Relaxed surfaces of ZnPbO3 (R3c)

Miller indices refer to the conventional cell with roughly a = 5.4 Å, c = 14.3 Å. A slab's termination, or an adsorbate's site, needn't be the most stable one. Unless it was free, the lattice is the bulk crystal's, which may come from another functional.

A (0001) slab (18 O, 6 Pb and 6 Zn atoms), relaxed in r2SCAN with the first 10 atoms held:
30
Lattice="5.4288 0 0 -2.7144 4.7015 0 0 0 28.0379" pbc="T T F"
Pb 0 3.134 11.995
O 1.623 0.075 12.832
O 4.552 1.369 12.832
O 1.967 3.258 12.832
Zn 2.714 1.567 13.651
Pb 0 0 14.387
O 3.461 0.124 15.225
O 1.091 1.642 15.225
O 3.591 2.936 15.225
Zn 0 3.134 16.043
Pb 0 0 7.269
O 1.958 0.016 8.08
O 4.436 1.688 8.08
O 1.749 2.998 8.08
Zn 0 3.134 8.994
Pb 2.714 1.567 9.44
O 0.777 1.69 10.44
O -1.639 3.183 10.44
O 0.862 4.529 10.44
Zn 0 0 11.251
Pb 2.714 1.567 16.789
O -0.727 1.641 17.596
O 1.656 3.251 17.596
O -0.93 4.51 17.596
Zn 0 0 18.769
Pb 0 3.134 19.126
O 3.767 0.045 19.972
O 0.87 1.417 19.972
O 3.506 3.24 19.972
Zn 2.714 1.567 20.166

A (11-20) slab (24 O, 8 Pb and 8 Zn atoms), relaxed in r2SCAN:
40
Lattice="5.72 0 0 0.5675 7.8656 0 0 0 24.7453" pbc="T T F"
O 2.685 1.814 7.45
O 1.572 4.483 7.458
O 4.614 6.192 7.466
Zn 1.022 2.479 8.249
Pb 3.442 4.356 8.317
Zn 0.692 6.034 8.286
Pb 3.501 7.837 8.34
O 0.677 0.336 8.768
O 5.078 3.281 9.048
O 2.779 6.063 9.463
O 2.075 3.132 9.952
O 3.731 0.525 10.249
O 5.731 5.932 10.186
Pb 0.087 0.084 10.846
Pb 0.427 4.008 10.988
Zn 3.438 2.276 11.111
Zn 3.735 6.264 11.19
O 5.551 2.025 11.769
O 4.041 4.322 11.76
O 2.153 7.12 12.132
O 5.013 7.12 12.613
O 2.692 2.025 12.976
O 1.181 4.322 12.985
Zn 0.578 2.276 13.634
Zn 0.875 6.264 13.555
Pb 3.287 4.008 13.757
Pb 2.947 0.084 13.899
O 0.871 0.525 14.497
O 2.871 5.932 14.559
O 4.935 3.132 14.794
O 5.639 6.063 15.283
O 2.218 3.281 15.697
O 3.537 0.336 15.977
Pb 0.582 4.356 16.428
Pb 0.641 7.837 16.405
Zn 3.882 2.479 16.496
Zn 3.552 6.034 16.459
O 5.545 1.814 17.295
O 4.432 4.483 17.287
O 1.754 6.192 17.28

A (10-14) slab (48 O, 16 Pb and 16 Zn atoms), relaxed in r2SCAN with the first 36 atoms held:
80
Lattice="7.8861 0 0 0 10.8577 0 0 0 25.8303" pbc="T T F"
O 0.685 0.747 10.984
O 4.628 4.682 10.984
O 0.685 6.176 10.984
O 4.628 10.111 10.984
Zn 2.526 0 11.359
Zn 6.469 0 11.359
Zn 2.526 5.429 11.359
Zn 6.469 5.429 11.359
Pb 0.275 2.714 11.725
Pb 4.218 2.714 11.725
Pb 0.275 8.143 11.725
Pb 4.218 8.143 11.725
O 6.13 1.838 12.13
O 2.187 3.591 12.13
O 6.13 7.267 12.13
O 2.187 9.02 12.13
O 3.216 1.091 12.915
O 7.159 4.338 12.915
O 3.216 6.52 12.915
O 7.159 9.767 12.915
O 0.479 1.967 13.836
O 4.422 3.461 13.836
O 0.479 7.396 13.836
O 4.422 8.89 13.836
Zn 2.32 2.714 14.212
Zn 6.263 2.714 14.212
Zn 2.32 8.143 14.212
Zn 6.263 8.143 14.212
Pb 0.07 0 14.577
Pb 4.013 0 14.577
Pb 0.07 5.429 14.577
Pb 4.013 5.429 14.577
O 5.924 0.876 14.983
O 1.981 4.552 14.983
O 5.924 6.305 14.983
O 1.981 9.981 14.983
O 3.39 1.228 7.392
O 7.333 9.63 7.392
O 5.219 3.654 7.901
O 1.276 7.204 7.901
O 0.605 2.031 8.21
O 4.548 8.827 8.21
Zn 2.497 2.519 8.445
Zn 6.44 8.338 8.445
Zn 6.679 2.674 8.609
Zn 2.736 8.184 8.609
Pb 4.331 0.016 8.753
Pb 0.388 10.842 8.753
O 2.43 4.425 8.914
Pb 4.5 5.273 8.892
Pb 0.556 5.585 8.892
O 6.373 6.432 8.914
O 6.223 0.89 9.32
O 2.28 9.968 9.32
O 7.388 3.978 10.04
O 3.445 6.879 10.04
O 3.362 1.659 10.132
O 7.305 9.199 10.132
O 7.008 3.763 15.718
O 3.065 7.095 15.718
O 2.994 1.529 15.863
O 6.937 9.328 15.863
O 4.294 4.718 16.711
O 0.351 6.139 16.711
Zn 6.004 0.068 16.896
O 0.22 0.811 16.895
O 4.163 10.047 16.895
Zn 2.06 10.789 16.896
Zn 2.16 5.382 17.238
Zn 6.103 5.475 17.238
Pb 3.899 2.772 17.387
Pb 7.842 8.085 17.387
Pb 7.7 2.815 17.519
Pb 3.757 8.043 17.519
O 5.597 1.687 17.891
O 1.956 3.466 17.901
O 5.899 7.392 17.901
O 1.654 9.171 17.891
O 6.811 4.278 18.585
O 2.868 6.58 18.585

A (11-23) slab (30 O, 10 Pb and 10 Zn atoms), relaxed in r2SCAN with the first 14 atoms held:
50
Lattice="5.72 0 0 2.5763 9.0432 0 0 0 25.8614" pbc="T T F"
O 5.549 3.23 10.933
Zn 3.482 3.897 11.569
Pb 3.24 0.707 11.932
O 1.148 1.225 12.577
Zn 6.342 6.341 12.749
O 1.98 4.531 12.763
O 2.689 7.253 12.876
O 4.84 5.01 12.995
O 4.008 2.324 13.108
Pb 6.1 3.151 13.112
O 5.549 8.119 13.294
Zn 3.482 8.785 13.93
Pb 3.24 5.595 14.293
O 6.868 6.113 14.938
Pb 0.045 0.053 7.13
O 3.708 0.519 7.87
O 4.353 3.871 8.009
O 1.789 4.366 8.233
O 5.073 6.47 8.234
Zn 3.298 5.595 8.251
O 0.906 1.595 8.448
Pb 2.882 2.404 8.449
O 2.347 7.335 8.532
Zn 5.984 7.994 9.139
Pb 5.834 4.827 9.476
O 3.723 5.381 10.31
Zn 0.611 1.439 10.408
O 4.548 8.673 10.413
O 4.829 0.12 10.622
O 2.693 2.367 10.565
O 6.573 6.45 10.743
Pb 2.914 7.306 10.746
Zn 3.876 2.159 15.061
O 5.129 0.431 15.173
O 2.327 0.914 15.343
O 5.836 3.133 15.298
O 4.005 7.243 15.414
Pb 6.101 8.047 15.424
O 3.062 3.894 15.556
Zn 6.633 4.882 16.597
Pb 0.8 1.541 16.696
Zn 3.897 7.088 17.481
O 5.679 8 17.524
O 4.446 2.001 17.647
O 5.057 5.361 17.633
Pb 3.526 3.949 17.667
O 2.419 5.82 17.668
O 1.532 3.193 17.829
O 3.047 8.859 17.968
Zn 4.34 0.15 18.166

A (01-12) slab (18 O, 6 Pb and 6 Zn atoms), relaxed in r2SCAN with the first 10 atoms held:
30
Lattice="5.4288 0 0 0 5.72 0 0 0 24.6377" pbc="T T F"
O 4.552 0.113 11.143
O 3.591 2.973 11.143
Zn 2.714 0.906 11.425
Zn 0 3.766 11.425
O 1.091 2.264 12.225
O 1.623 5.124 12.225
Pb 0 0.663 13.14
Pb 2.714 3.523 13.14
O 3.461 1.432 13.495
O 4.682 4.292 13.495
O 1.759 2.48 7.344
O 0.956 5.34 7.344
Zn 2.592 0.657 7.627
Zn 0.122 3.517 7.627
O 4.32 1.951 8.176
O 3.823 4.811 8.176
Pb 0.012 0.363 9.152
Pb 2.702 3.223 9.152
O 1.983 1.091 9.642
O 0.731 3.951 9.642
O 0.906 0.372 15.086
O 1.808 3.232 15.086
Zn 2.754 1.173 15.342
Zn 5.389 4.033 15.342
O 4.35 2.564 16.27
O 3.793 5.424 16.27
Pb 0.11 0.922 17.042
Pb 2.604 3.782 17.042
O 1.972 1.796 17.559
O 0.743 4.656 17.559

A (01-15) slab (30 O, 10 Pb and 10 Zn atoms), relaxed in r2SCAN with the first 18 atoms held:
50
Lattice="5.4288 0 0 2.7144 9.1812 0 0 0 26.4307" pbc="T T F"
Zn 2.714 8.494 11.24
O 7.052 6.794 11.319
Pb 2.714 4.956 11.46
O 0.876 1.301 11.87
O 4.682 5.498 12.11
O 3.805 0.197 12.544
Zn 2.714 1.897 12.465
Pb 5.429 7.54 12.685
O 1.838 3.886 13.095
O 3.461 8.083 13.335
Zn 5.429 4.482 13.69
O 4.338 2.781 13.769
Pb 5.429 0.944 13.91
O 6.305 6.47 14.32
O 1.967 1.486 14.561
Zn 2.714 7.066 14.915
O 3.805 5.366 14.995
Pb 2.714 3.528 15.135
O 2.407 4.651 7.035
O 3.612 8.345 7.54
Zn 5.523 0.881 7.858
Pb 2.727 6.459 7.858
O 4.648 2.533 8.208
Zn 2.88 3.377 8.425
O 6.149 7.028 8.421
O 1.802 1.603 8.692
Pb 5.436 8.929 9.055
O 3.645 5.38 9.463
O 4.69 0.287 9.699
O 6.565 4.233 10.035
Zn 5.467 5.902 10.017
Pb 5.41 2.462 10.256
O 4.538 7.923 10.655
O 3.462 2.928 10.933
O 7.374 9.037 15.614
O 6.197 4.014 15.776
Zn 2.82 0.378 16.023
O 4.381 7.997 16.299
Pb 5.42 6.099 16.403
O 3.526 2.363 16.702
O 1.962 6.573 16.985
Zn 5.321 3.128 17.299
Pb 2.714 8.593 17.767
O 0.723 1.499 17.948
O 4.631 4.854 17.9
O 3.366 0.177 18.326
Zn 2.943 5.575 18.603
Pb 2.668 2.059 18.684
O 2.096 3.905 19.191
O 3.237 7.343 19.285

A (11-26) slab (36 O, 12 Pb and 12 Zn atoms), relaxed in r2SCAN with the first 20 atoms held:
60
Lattice="7.8861 0 0 -3.7372 8.6284 0 0 0 24.2009" pbc="T T F"
O 2.393 2.609 10.8
Zn -1.211 4.599 10.92
Zn 2.732 4.599 10.92
O -0.316 8.619 10.885
O 0.891 5.428 11.027
O 6.336 0.955 11.379
Pb 0.481 1.916 11.472
Pb 4.424 1.916 11.472
O 4.834 4.018 11.521
O 3.627 6.56 11.607
O -1.344 6.114 12.594
O -0.316 3.495 12.68
Zn -1.006 8.104 12.714
Zn 2.937 8.104 12.714
O 0.891 0.304 12.822
O 2.599 4.46 13.174
Pb 0.687 5.421 13.267
Pb 4.63 5.421 13.267
O 1.097 7.523 13.316
O 3.627 1.436 13.401
O -1.826 4.413 7.164
O -0.571 1.755 7.284
Zn -1.63 6.358 7.461
O 4.38 6.897 7.467
Zn 2.593 6.253 7.612
O 2.445 2.66 7.664
O 0.831 5.505 7.676
Pb 0.299 3.487 7.82
Pb 4.367 3.542 8.024
O -0.622 7.953 7.994
Zn 2.497 1.006 8.808
Zn 6.565 1.064 8.935
O 2.328 7.726 9.028
O 4.717 1.854 9.207
O 3.417 5.056 9.159
O -1.593 6.02 9.638
O 0.704 0.538 9.694
Pb 0.391 7.058 9.657
Pb 4.42 7.076 9.676
O -0.447 3.114 9.834
Zn 2.773 2.896 14.43
O 3.72 6.998 14.427
Zn -0.901 3.02 14.498
O 5.226 3.942 14.637
O 6.552 1.067 14.662
O -1.129 8.004 14.904
Pb 0.666 0.197 15.07
Pb 4.566 0.437 15.124
O 0.994 2.331 15.22
O 0.064 4.899 15.314
O 3.705 2.136 16.114
Zn -0.619 6.539 16.12
Zn 2.835 6.667 16.219
O 1.128 7.477 16.494
O 2.873 4.804 16.604
Pb 4.752 3.981 16.744
O -2.405 6.337 16.944
O 4.591 7.486 16.985
Pb 0.871 3.601 17.114
O -1.366 3.414 17.459

A (10-17) slab (36 O, 12 Pb and 12 Zn atoms), relaxed in r2SCAN with the first 25 atoms held:
60
Lattice="5.4288 0 0 -2.7144 11.9682 0 0 0 26.1046" pbc="T T F"
Pb 0 0.046 10.921
O 0.876 1.999 10.859
O -0.747 8.406 11.043
Zn 0 10.283 10.969
O 3.805 3.185 11.376
O 1.838 10.138 11.799
Zn 0 6.454 11.909
Pb 2.714 8.185 11.861
O 0.747 4.577 11.983
O -1.091 11.324 12.316
O 3.591 6.309 12.739
Zn 0 2.624 12.849
Pb 2.714 4.355 12.8
O 4.682 0.747 12.923
O 1.091 7.495 13.256
Pb 2.714 0.526 13.74
O 1.838 2.479 13.678
Zn 2.714 10.763 13.789
O -1.967 8.886 13.863
O 4.338 3.665 14.196
O 0.876 10.618 14.618
Zn 2.714 6.934 14.728
Pb 0 8.665 14.68
O 1.967 5.057 14.802
O -1.623 11.804 15.135
O 2.068 11.537 7.284
Zn 0.001 1.309 7.783
O 1.873 1.362 7.886
O 3.479 8.046 7.968
Pb 0.108 11.527 8.141
Zn 2.716 9.787 8.165
O 4.377 2.629 8.569
O 0.839 9.536 8.659
O 1.844 4.096 9.086
Pb -0.222 7.738 9.051
Zn 2.631 5.74 9.42
O -1.579 10.78 9.474
Zn 2.698 2.3 9.708
O -0.915 5.797 9.733
Pb -0.02 3.8 9.993
O 3.475 0.214 10.082
O 1.564 7.085 10.289
O -0.925 6.728 15.554
O 3.527 1.264 15.746
Zn 2.697 3.047 15.681
Pb 0.001 4.758 15.719
O 1.671 8.024 16.062
O 0.876 2.938 16.426
Pb 0.031 0.979 16.638
O -0.793 9.395 16.721
Zn -0.092 11.32 16.723
O 3.71 4.164 17.012
O 1.699 11.183 17.38
O 0.754 5.71 17.616
Pb 2.702 9.335 17.592
Pb 2.78 5.862 17.711
Zn 0.142 7.681 17.727
O 1.454 0.253 17.939
O -1.584 7.368 18.499
O 1.365 8.543 18.886

A (10-17) slab (36 O, 12 Pb and 12 Zn atoms), relaxed in r2SCAN with the first 25 atoms held:
60
Lattice="5.4288 0 0 -2.7144 11.9682 0 0 0 26.1046" pbc="T T F"
Pb 0 0.046 10.921
O 0.876 1.999 10.859
O -0.747 8.406 11.043
Zn 0 10.283 10.969
O 3.805 3.185 11.376
O 1.838 10.138 11.799
Zn 0 6.454 11.909
Pb 2.714 8.185 11.861
O 0.747 4.577 11.983
O -1.091 11.324 12.316
O 3.591 6.309 12.739
Zn 0 2.624 12.849
Pb 2.714 4.355 12.8
O 4.682 0.747 12.923
O 1.091 7.495 13.256
Pb 2.714 0.526 13.74
O 1.838 2.479 13.678
Zn 2.714 10.763 13.789
O -1.967 8.886 13.863
O 4.338 3.665 14.196
O 0.876 10.618 14.618
Zn 2.714 6.934 14.728
Pb 0 8.665 14.68
O 1.967 5.057 14.802
O -1.623 11.804 15.135
O 2.061 11.512 7.307
Zn -0.024 1.277 7.817
O 1.852 1.376 7.946
Pb 0.071 11.507 8.107
O 3.278 7.819 8.185
Zn 2.641 9.681 8.22
O 0.716 9.418 8.339
O 4.379 2.624 8.592
O 1.843 4.215 9.082
Pb -0.24 7.692 9.066
Zn 2.62 5.948 9.198
O -1.609 10.717 9.447
Zn 2.676 2.395 9.652
O -0.945 5.78 9.758
Pb -0.01 3.829 9.995
O 3.477 0.081 10.068
O 1.517 7.085 10.368
O -0.942 6.717 15.585
O 3.531 1.257 15.75
Zn 2.703 3.043 15.672
Pb 0.006 4.753 15.715
O 1.673 8.026 16.069
O 0.886 2.936 16.431
Pb 0.038 0.981 16.642
O -0.787 9.396 16.719
Zn -0.08 11.323 16.7
O 3.722 4.146 17.014
O 1.705 11.187 17.392
O 0.772 5.718 17.61
Pb 2.708 9.338 17.587
Pb 2.804 5.863 17.663
Zn 0.148 7.675 17.735
O 1.473 0.253 17.932
O -1.597 7.379 18.494
O 1.357 8.571 18.889

A (20-25) slab (36 O, 12 Pb and 12 Zn atoms), relaxed in r2SCAN with the first 26 atoms held:
60
Lattice="5.4288 0 0 -2.7144 12.3684 0 0 0 25.9771" pbc="T T F"
Zn 0 1.505 10.728
O 0.747 3.637 10.848
O 1.838 0.997 11.4
Pb 2.714 3.067 11.474
O -1.623 10.349 11.492
Zn 0 5.341 11.638
O -0.747 7.474 11.757
O 3.591 4.834 12.31
O 4.338 1.817 12.401
Pb 2.714 6.904 12.384
Zn 0 9.178 12.547
O 0.747 11.31 12.666
O 1.838 8.671 13.219
O 1.091 5.654 13.311
Pb 2.714 10.741 13.293
Zn 2.714 0.646 13.456
O 1.967 2.779 13.576
O 0.876 0.139 14.129
Pb 0 2.209 14.202
O -1.091 9.49 14.22
Zn 2.714 4.483 14.366
O 3.461 6.615 14.485
O 4.552 3.976 15.038
O 3.805 0.959 15.13
Pb 0 6.046 15.112
Zn 2.714 8.32 15.275
O 4.47 3.036 7.105
Pb 0.133 0.249 7.712
Zn 2.862 2.835 8.028
O 2.012 4.704 8.114
O 1.277 1.913 8.56
Pb 0.15 3.88 8.656
O -1.243 11.141 8.809
O 3.44 8.159 8.943
Zn 2.813 6.189 8.993
O -0.749 5.735 9.418
Pb -0.075 7.793 9.719
Zn 2.876 9.941 9.741
O 3.909 2.763 9.764
O 1.881 12.305 9.772
O 0.982 9.562 10.215
O 1.609 6.585 10.548
Pb -0.011 11.64 10.468
O 1.937 10.387 15.463
O 0.937 7.805 15.928
O 1.574 4.837 15.958
Pb -0.07 9.949 16.051
Zn 2.584 12.169 16.268
O 0.743 1.925 16.372
O -1.046 11.68 16.791
Pb 2.691 1.297 16.971
O -1.301 8.601 17.103
Zn -0.12 3.577 17.202
O -0.944 5.722 17.267
O 3.486 3.145 17.712
O 4.107 0.022 17.771
Zn 0 7.359 17.812
Pb 2.509 5.115 17.862
O 0.968 4.012 18.72
O 1.552 6.825 18.682

A (20-25) slab (36 O, 12 Pb and 12 Zn atoms), relaxed in r2SCAN with the first 26 atoms held:
60
Lattice="5.4288 0 0 -2.7144 12.3684 0 0 0 25.9771" pbc="T T F"
Zn 0 1.505 10.728
O 0.747 3.637 10.848
O 1.838 0.997 11.4
Pb 2.714 3.067 11.474
O -1.623 10.349 11.492
Zn 0 5.341 11.638
O -0.747 7.474 11.757
O 3.591 4.834 12.31
O 4.338 1.817 12.401
Pb 2.714 6.904 12.384
Zn 0 9.178 12.547
O 0.747 11.31 12.666
O 1.838 8.671 13.219
O 1.091 5.654 13.311
Pb 2.714 10.741 13.293
Zn 2.714 0.646 13.456
O 1.967 2.779 13.576
O 0.876 0.139 14.129
Pb 0 2.209 14.202
O -1.091 9.49 14.22
Zn 2.714 4.483 14.366
O 3.461 6.615 14.485
O 4.552 3.976 15.038
O 3.805 0.959 15.13
Pb 0 6.046 15.112
Zn 2.714 8.32 15.275
O 4.471 3.031 7.106
Pb 0.133 0.25 7.713
Zn 2.863 2.834 8.028
O 2.012 4.705 8.111
O 1.279 1.913 8.561
Pb 0.151 3.879 8.656
O -1.243 11.141 8.81
O 3.442 8.157 8.942
Zn 2.814 6.188 8.992
O -0.748 5.734 9.416
Pb -0.073 7.792 9.719
Zn 2.879 9.939 9.742
O 3.91 2.766 9.763
O 1.88 12.309 9.771
O 0.984 9.562 10.211
O 1.61 6.584 10.547
Pb -0.011 11.64 10.469
O 1.937 10.39 15.462
O 0.942 7.804 15.924
O 1.575 4.834 15.959
Pb -0.069 9.953 16.05
Zn 2.594 12.176 16.266
O 0.747 1.922 16.363
O -1.032 11.684 16.789
Pb 2.697 1.301 16.978
O -1.297 8.602 17.096
Zn -0.107 3.58 17.19
O -0.921 5.712 17.263
O 3.502 3.155 17.696
O 4.143 0.067 17.782
Zn 0.014 7.366 17.803
Pb 2.513 5.126 17.866
O 1.023 3.916 18.69
O 1.576 6.838 18.668
